Relaxed structures: Pm-3m Fe4N(111) on P63/mmc C(0001)

3 cells of Fe4N(111) on 13 of C(0001), with [11-2] along [7-5-20]; the film is strained by −4.6% and −4.6% in the plane and +5.1% along its normal. The learned potential PET-MAD placed the film on the substrate, for up to three pairs of terminations. DFT then relaxed up to 6 Å on each side of the interface, with the rest of the substrate held and the rest of the film rigid, and the same atoms of each slab alone.

The interface (104 C, 72 Fe and 18 N atoms), relaxed in r2SCAN+rVV10:
194
Lattice="-2.456 8.5078 0 -6.14 -6.3809 0 0 0 38.4" pbc="T T F"
C -6.159 -4.967 6.713
C -4.931 -4.259 6.713
C -4.931 -2.84 6.713
C -6.159 -2.132 6.713
C -3.703 -2.132 6.713
C -6.159 -0.713 6.713
C -3.703 -0.713 6.713
C -1.247 -0.713 6.713
C -7.387 -0.005 6.713
C -4.931 -0.005 6.713
C -2.475 -0.005 6.713
C -0.019 -0.005 6.713
C -7.387 1.413 6.713
C -4.931 1.413 6.713
C -2.475 1.413 6.713
C -6.159 2.122 6.713
C -3.703 2.122 6.713
C -1.247 2.122 6.713
C -6.159 3.54 6.713
C -3.703 3.54 6.713
C -1.247 3.54 6.713
C -4.931 4.249 6.713
C -2.475 4.249 6.713
C -4.931 5.667 6.713
C -2.475 5.667 6.713
C -3.703 6.376 6.713
C -4.918 -4.256 10.217
C -6.146 -3.547 10.217
C -3.69 -3.547 10.217
C -6.146 -2.129 10.217
C -3.69 -2.129 10.217
C -7.374 -1.42 10.217
C -4.918 -1.42 10.217
C -2.462 -1.42 10.217
C -7.374 -0.002 10.217
C -4.918 -0.002 10.217
C -2.462 -0.002 10.217
C -0.006 -0.002 10.217
C -6.146 0.707 10.217
C -3.69 0.707 10.217
C -1.234 0.707 10.217
C -6.146 2.125 10.217
C -3.69 2.125 10.217
C -1.234 2.125 10.217
C -7.374 2.834 10.217
C -4.918 2.834 10.217
C -2.462 2.834 10.217
C -4.918 4.252 10.217
C -2.462 4.252 10.217
C -3.69 4.961 10.217
C -3.69 6.379 10.217
C -2.462 7.088 10.217
C -6.126 -5.082 13.545
C -4.899 -4.375 13.543
C -4.902 -2.955 13.543
C -6.13 -2.249 13.537
C -3.673 -2.249 13.541
C -6.131 -0.829 13.543
C -3.673 -0.829 13.537
C -1.214 -0.829 13.542
C -7.358 -0.12 13.539
C -4.902 -0.122 13.537
C -2.443 -0.123 13.538
C -7.354 1.3 13.542
C -4.901 1.299 13.539
C -2.443 1.298 13.539
C -6.127 2.008 13.54
C -3.672 2.004 13.539
C -1.214 2.004 13.539
C -6.127 3.427 13.543
C -3.672 3.425 13.542
C -1.217 3.424 13.543
C -4.899 4.132 13.547
C -2.444 4.131 13.542
C -4.901 5.551 13.542
C -2.445 5.551 13.544
C -3.672 6.258 13.545
C -2.442 8.387 13.542
C -4.979 -4.231 16.84
C -6.21 -3.52 16.796
C -3.755 -3.526 16.827
C -6.203 -2.094 16.791
C -3.739 -2.12 16.802
C -7.425 -1.384 16.812
C -4.97 -1.395 16.845
C -2.511 -1.411 16.762
C -7.428 0.035 16.789
C -4.959 0.033 16.835
C -2.507 0.006 16.768
C -0.053 0.019 16.847
C -6.191 0.747 16.786
C -3.725 0.731 16.782
C -1.284 0.719 16.802
C -6.192 2.149 16.789
C -3.728 2.147 16.798
C -1.281 2.148 16.801
C -7.421 2.861 16.809
C -4.964 2.858 16.822
C -2.513 2.855 16.822
C -2.51 4.276 16.833
C -3.743 6.398 16.832
C -2.503 7.109 16.804
C -4.979 4.261 16.872
C -3.742 4.979 16.932
Fe -6.17 -1.38 18.881
Fe -3.878 -0.486 18.856
Fe -1.291 0.262 18.945
Fe -5.741 1.118 18.947
Fe -6.842 -3.832 18.975
Fe -7.52 3.003 18.967
Fe -4.969 3.781 19.038
Fe -2.588 4.4 18.953
Fe -4.236 6.177 18.968
Fe -4.297 -3.088 19.1
Fe -8.07 0.492 19.117
Fe -3.257 1.998 19.08
N -7.251 -2.343 20.112
N -2.382 -0.874 20.051
N -6.042 2.611 20.096
Fe -5.821 -2.685 21.247
Fe -3.376 -1.961 21.207
Fe -7.69 -0.916 21.232
Fe -2.791 0.531 21.205
Fe -7.079 1.562 21.249
Fe -4.622 2.26 21.249
Fe -6.45 -5.154 21.291
Fe -5.24 -0.216 21.261
Fe -2.152 2.995 21.254
Fe -6.439 4.025 21.272
Fe -3.99 4.765 21.31
Fe -3.411 7.28 21.252
N -4.388 -3.031 22.4
N -8.11 0.505 22.405
N -3.182 1.924 22.409
Fe -7.27 -2.327 23.54
Fe -2.362 -0.905 23.539
Fe -5.422 -4.095 23.571
Fe -4.817 -1.614 23.557
Fe -6.667 0.151 23.564
Fe -4.204 0.855 23.561
Fe -1.74 1.57 23.558
Fe -8.501 1.929 23.567
Fe -6.041 2.63 23.553
Fe -3.584 3.341 23.574
Fe -5.428 5.118 23.572
Fe -2.985 5.826 23.568
N -6.457 -5.163 24.73
N -5.229 -0.2 24.73
N -4.001 4.763 24.73
Fe -6.867 -3.745 25.879
Fe -4.411 -3.036 25.879
Fe -6.253 -1.264 25.879
Fe -3.797 -0.555 25.879
Fe -1.341 0.154 25.879
Fe -8.095 0.509 25.879
Fe -5.639 1.218 25.879
Fe -3.183 1.927 25.879
Fe -7.481 2.99 25.879
Fe -5.025 3.699 25.879
Fe -2.569 4.408 25.879
Fe -4.411 6.181 25.879
N -7.276 -2.327 27.029
N -2.364 -0.909 27.029
N -6.048 2.636 27.029
Fe -6.457 -5.163 28.178
Fe -5.843 -2.682 28.178
Fe -3.387 -1.973 28.178
Fe -7.685 -0.909 28.178
Fe -5.229 -0.2 28.178
Fe -2.773 0.509 28.178
Fe -7.071 1.572 28.178
Fe -4.615 2.281 28.178
Fe -2.159 2.99 28.178
Fe -6.457 4.054 28.178
Fe -4.001 4.763 28.178
Fe -3.387 7.244 28.178
N -4.411 -3.036 29.327
N -8.095 0.509 29.327
N -3.183 1.927 29.327
Fe -5.434 -4.1 30.476
Fe -7.276 -2.327 30.476
Fe -4.82 -1.618 30.476
Fe -2.364 -0.909 30.476
Fe -6.662 0.154 30.476
Fe -4.206 0.863 30.476
Fe -1.75 1.572 30.476
Fe -8.504 1.927 30.476
Fe -6.048 2.636 30.476
Fe -3.592 3.345 30.476
Fe -5.434 5.117 30.476
Fe -2.978 5.826 30.476
N -6.457 -5.163 31.626
N -5.229 -0.2 31.626
N -4.001 4.763 31.626

The strained slab of Pm-3m Fe4N(111) alone (72 Fe and 18 N atoms), relaxed in r2SCAN+rVV10:
90
Lattice="-2.456 8.5078 0 -6.14 -6.3809 0 0 0 25.92" pbc="T T F"
Fe -6.858 -3.853 6.614
Fe -6.204 -1.213 6.615
Fe -3.907 -0.549 6.615
Fe -1.292 0.205 6.615
Fe -5.63 1.11 6.614
Fe -7.591 2.996 6.615
Fe -4.976 3.75 6.615
Fe -2.679 4.414 6.615
Fe -4.402 6.073 6.614
Fe -4.433 -3.052 6.724
Fe -8.117 0.493 6.724
Fe -3.205 1.911 6.724
N -7.296 -2.344 7.677
N -2.384 -0.926 7.677
N -6.068 2.619 7.677
Fe -5.871 -2.697 8.889
Fe -3.396 -1.985 8.893
Fe -7.697 -0.936 8.894
Fe -2.785 0.482 8.894
Fe -7.08 1.56 8.893
Fe -4.643 2.266 8.889
Fe -2.168 2.978 8.893
Fe -6.469 4.027 8.894
Fe -3.415 7.229 8.889
Fe -6.472 -5.181 8.973
Fe -5.244 -0.219 8.973
Fe -4.016 4.744 8.973
N -4.43 -3.053 10.05
N -8.114 0.492 10.05
N -3.202 1.91 10.05
Fe -5.45 -4.117 11.216
Fe -7.293 -2.345 11.179
Fe -4.837 -1.637 11.217
Fe -2.381 -0.927 11.179
Fe -6.68 0.137 11.216
Fe -4.222 0.846 11.216
Fe -1.768 1.555 11.216
Fe -8.521 1.908 11.217
Fe -6.065 2.618 11.179
Fe -3.609 3.326 11.217
Fe -5.452 5.1 11.216
Fe -2.994 5.809 11.216
N -6.476 -5.181 12.385
N -5.248 -0.218 12.385
N -4.02 4.745 12.385
Fe -6.885 -3.763 13.535
Fe -4.429 -3.054 13.535
Fe -6.271 -1.281 13.535
Fe -3.815 -0.572 13.535
Fe -1.359 0.137 13.535
Fe -8.113 0.491 13.535
Fe -5.657 1.2 13.535
Fe -3.201 1.909 13.535
Fe -7.499 2.973 13.535
Fe -5.043 3.682 13.535
Fe -2.587 4.391 13.535
Fe -4.429 6.163 13.535
N -7.294 -2.345 14.684
N -2.382 -0.927 14.684
N -6.066 2.618 14.684
Fe -6.476 -5.181 15.833
Fe -5.862 -2.699 15.833
Fe -3.406 -1.99 15.833
Fe -7.704 -0.927 15.833
Fe -5.248 -0.218 15.833
Fe -2.792 0.491 15.833
Fe -7.09 1.555 15.833
Fe -4.634 2.264 15.833
Fe -2.178 2.973 15.833
Fe -6.476 4.036 15.833
Fe -4.02 4.745 15.833
Fe -3.406 7.227 15.833
N -4.429 -3.054 16.982
N -8.113 0.491 16.982
N -3.201 1.909 16.982
Fe -5.452 -4.117 18.132
Fe -7.294 -2.345 18.132
Fe -4.838 -1.636 18.132
Fe -2.382 -0.927 18.132
Fe -6.68 0.137 18.132
Fe -4.224 0.846 18.132
Fe -1.768 1.555 18.132
Fe -8.522 1.909 18.132
Fe -6.066 2.618 18.132
Fe -3.61 3.327 18.132
Fe -5.452 5.1 18.132
Fe -2.996 5.809 18.132
N -6.476 -5.181 19.281
N -5.248 -0.218 19.281
N -4.02 4.745 19.281

The interface (104 C, 72 Fe and 18 N atoms), relaxed in r2SCAN+rVV10:
194
Lattice="-2.456 8.5078 0 -6.14 -6.3809 0 0 0 40.32" pbc="T T F"
C -6.159 -4.967 7.03
C -4.931 -4.259 7.03
C -4.931 -2.84 7.03
C -6.159 -2.132 7.03
C -3.703 -2.132 7.03
C -6.159 -0.713 7.03
C -3.703 -0.713 7.03
C -1.247 -0.713 7.03
C -7.387 -0.005 7.03
C -4.931 -0.005 7.03
C -2.475 -0.005 7.03
C -0.019 -0.005 7.03
C -7.387 1.413 7.03
C -4.931 1.413 7.03
C -2.475 1.413 7.03
C -6.159 2.122 7.03
C -3.703 2.122 7.03
C -1.247 2.122 7.03
C -6.159 3.54 7.03
C -3.703 3.54 7.03
C -1.247 3.54 7.03
C -4.931 4.249 7.03
C -2.475 4.249 7.03
C -4.931 5.667 7.03
C -2.475 5.667 7.03
C -3.703 6.376 7.03
C -4.918 -4.256 10.534
C -6.146 -3.547 10.534
C -3.69 -3.547 10.534
C -6.146 -2.129 10.534
C -3.69 -2.129 10.534
C -7.374 -1.42 10.534
C -4.918 -1.42 10.534
C -2.462 -1.42 10.534
C -7.374 -0.002 10.534
C -4.918 -0.002 10.534
C -2.462 -0.002 10.534
C -0.006 -0.002 10.534
C -6.146 0.707 10.534
C -3.69 0.707 10.534
C -1.234 0.707 10.534
C -6.146 2.125 10.534
C -3.69 2.125 10.534
C -1.234 2.125 10.534
C -7.374 2.834 10.534
C -4.918 2.834 10.534
C -2.462 2.834 10.534
C -4.918 4.252 10.534
C -2.462 4.252 10.534
C -3.69 4.961 10.534
C -3.69 6.379 10.534
C -2.462 7.088 10.534
C -6.056 -5.047 13.882
C -4.828 -4.341 13.883
C -4.826 -2.921 13.882
C -6.054 -2.214 13.883
C -3.599 -2.213 13.883
C -6.055 -0.794 13.881
C -3.601 -0.792 13.882
C -1.143 -0.795 13.882
C -7.284 -0.088 13.883
C -4.829 -0.086 13.883
C -2.371 -0.089 13.883
C -7.284 1.333 13.881
C -4.827 1.335 13.882
C -2.372 1.332 13.882
C -8.512 2.04 13.882
C -6.056 2.039 13.883
C -3.598 2.041 13.883
C -1.144 2.039 13.882
C -6.056 3.46 13.882
C -3.599 3.462 13.882
C -1.141 3.46 13.882
C -4.828 4.166 13.883
C -2.369 4.165 13.883
C -4.828 5.586 13.882
C -2.372 5.586 13.882
C -3.6 6.292 13.883
C -4.915 -4.32 17.213
C -6.142 -3.612 17.208
C -3.687 -3.611 17.214
C -6.142 -2.192 17.201
C -3.689 -2.191 17.208
C -7.369 -1.486 17.212
C -4.916 -1.483 17.202
C -2.459 -1.488 17.216
C -7.371 -0.065 17.21
C -4.913 -0.065 17.213
C -2.458 -0.067 17.218
C -6.141 0.642 17.217
C -3.684 0.643 17.211
C -1.229 0.638 17.212
C -6.14 2.063 17.212
C -3.683 2.062 17.2
C -1.228 2.059 17.211
C -7.37 2.767 17.213
C -4.912 2.767 17.202
C -2.455 2.768 17.206
C -4.918 4.186 17.212
C -2.458 4.188 17.217
C -3.688 4.893 17.219
C -3.686 6.313 17.209
C -2.459 7.021 17.2
C -2.458 8.441 17.202
N -5.115 -2.373 20.052
N -3.888 2.591 20.054
N -2.655 7.552 20.054
Fe -6.147 -3.421 21.108
Fe -5.539 -0.973 21.118
Fe -0.625 0.449 21.112
Fe -4.917 1.547 21.114
Fe -4.312 3.999 21.109
Fe -3.685 6.511 21.116
Fe -3.728 -2.717 21.157
Fe -7.406 0.828 21.155
Fe -2.503 2.247 21.161
Fe -3.08 -0.243 21.487
Fe -6.764 3.302 21.495
Fe -1.852 4.72 21.492
N -5.932 0.463 22.305
N -1.023 1.881 22.304
N -4.706 5.428 22.304
Fe -5.733 -4.853 23.488
Fe -5.104 -2.375 23.486
Fe -2.646 -1.673 23.504
Fe -6.941 -0.597 23.504
Fe -4.503 0.11 23.49
Fe -2.03 0.821 23.503
Fe -6.331 1.871 23.503
Fe -3.876 2.588 23.485
Fe -1.42 3.288 23.503
Fe -5.714 4.368 23.503
Fe -3.277 5.073 23.488
Fe -2.646 7.55 23.485
N -3.068 -0.245 24.654
N -6.754 3.3 24.653
N -1.841 4.717 24.653
Fe -4.708 -3.787 25.808
Fe -6.547 -2.018 25.812
Fe -4.095 -1.311 25.808
Fe -1.634 -0.6 25.811
Fe -5.934 0.464 25.789
Fe -3.479 1.176 25.808
Fe -1.023 1.882 25.789
Fe -7.779 2.234 25.807
Fe -5.319 2.945 25.811
Fe -2.867 3.652 25.808
Fe -4.706 5.427 25.788
Fe -2.251 6.138 25.808
N -5.118 -2.372 26.977
N -3.889 2.591 26.977
N -2.662 7.554 26.977
Fe -6.141 -3.435 28.126
Fe -3.685 -2.726 28.126
Fe -5.527 -0.954 28.126
Fe -3.071 -0.245 28.126
Fe -0.615 0.464 28.126
Fe -7.369 0.819 28.126
Fe -4.913 1.528 28.126
Fe -2.457 2.237 28.126
Fe -6.755 3.3 28.126
Fe -4.299 4.009 28.126
Fe -1.843 4.718 28.126
Fe -3.685 6.491 28.126
N -5.936 0.464 29.276
N -1.024 1.882 29.276
N -4.708 5.427 29.276
Fe -5.732 -4.853 30.425
Fe -5.118 -2.372 30.425
Fe -2.662 -1.663 30.425
Fe -6.96 -0.599 30.425
Fe -4.503 0.11 30.425
Fe -2.047 0.819 30.425
Fe -6.346 1.882 30.425
Fe -3.889 2.591 30.425
Fe -1.434 3.3 30.425
Fe -5.732 4.364 30.425
Fe -3.276 5.073 30.425
Fe -2.662 7.554 30.425
N -3.071 -0.245 31.574
N -6.755 3.3 31.574
N -1.843 4.718 31.574
Fe -4.708 -3.79 32.723
Fe -6.55 -2.017 32.723
Fe -4.094 -1.308 32.723
Fe -1.638 -0.599 32.723
Fe -5.936 0.464 32.723
Fe -3.48 1.173 32.723
Fe -1.024 1.882 32.723
Fe -7.778 2.237 32.723
Fe -5.322 2.946 32.723
Fe -2.866 3.655 32.723
Fe -4.708 5.427 32.723
Fe -2.252 6.136 32.723

The strained slab of Pm-3m Fe4N(111) alone (72 Fe and 18 N atoms), relaxed in r2SCAN+rVV10:
90
Lattice="-2.456 8.5078 0 -6.14 -6.3809 0 0 0 25.92" pbc="T T F"
N -5.115 -2.372 6.61
N -3.887 2.591 6.61
N -2.659 7.554 6.61
Fe -6.145 -3.414 7.67
Fe -3.735 -2.713 7.726
Fe -5.541 -0.97 7.671
Fe -0.628 0.448 7.671
Fe -7.419 0.831 7.726
Fe -4.917 1.549 7.67
Fe -2.507 2.249 7.726
Fe -4.313 3.993 7.671
Fe -3.689 6.512 7.67
Fe -3.081 -0.242 8.057
Fe -6.765 3.303 8.057
Fe -1.853 4.721 8.057
N -5.934 0.464 8.863
N -1.022 1.882 8.863
N -4.706 5.427 8.863
Fe -5.729 -4.853 10.043
Fe -4.501 0.11 10.043
Fe -3.273 5.073 10.043
Fe -5.103 -2.375 10.055
Fe -2.645 -1.674 10.063
Fe -6.939 -0.596 10.063
Fe -2.027 0.822 10.063
Fe -6.329 1.871 10.063
Fe -3.875 2.588 10.055
Fe -1.417 3.289 10.063
Fe -5.711 4.367 10.063
Fe -2.647 7.551 10.055
N -3.07 -0.244 11.212
N -6.754 3.3 11.212
N -1.842 4.718 11.212
Fe -5.934 0.464 12.342
Fe -1.022 1.882 12.342
Fe -4.706 5.427 12.342
Fe -4.708 -3.787 12.366
Fe -6.546 -2.018 12.367
Fe -4.095 -1.31 12.366
Fe -1.635 -0.6 12.367
Fe -3.48 1.176 12.366
Fe -7.779 2.235 12.366
Fe -5.319 2.945 12.367
Fe -2.867 3.653 12.366
Fe -2.252 6.139 12.366
N -5.119 -2.371 13.535
N -3.891 2.592 13.535
N -2.663 7.555 13.535
Fe -6.142 -3.434 14.684
Fe -3.686 -2.725 14.684
Fe -5.528 -0.953 14.684
Fe -3.072 -0.244 14.684
Fe -0.616 0.465 14.684
Fe -7.37 0.819 14.684
Fe -4.914 1.528 14.684
Fe -2.458 2.237 14.684
Fe -6.756 3.301 14.684
Fe -4.3 4.01 14.684
Fe -1.844 4.719 14.684
Fe -3.686 6.491 14.684
N -5.938 0.465 15.833
N -1.026 1.883 15.833
N -4.71 5.428 15.833
Fe -5.733 -4.852 16.982
Fe -5.119 -2.371 16.982
Fe -2.663 -1.662 16.982
Fe -6.961 -0.598 16.982
Fe -4.505 0.111 16.982
Fe -2.049 0.819 16.982
Fe -6.347 1.883 16.982
Fe -3.891 2.592 16.982
Fe -1.435 3.301 16.982
Fe -5.733 4.364 16.982
Fe -3.277 5.073 16.982
Fe -2.663 7.555 16.982
N -3.072 -0.244 18.132
N -6.756 3.301 18.132
N -1.844 4.719 18.132
Fe -4.71 -3.789 19.281
Fe -6.552 -2.016 19.281
Fe -4.096 -1.307 19.281
Fe -1.64 -0.598 19.281
Fe -5.938 0.465 19.281
Fe -3.482 1.174 19.281
Fe -1.026 1.883 19.281
Fe -7.78 2.237 19.281
Fe -5.324 2.946 19.281
Fe -2.868 3.655 19.281
Fe -4.71 5.428 19.281
Fe -2.254 6.137 19.281
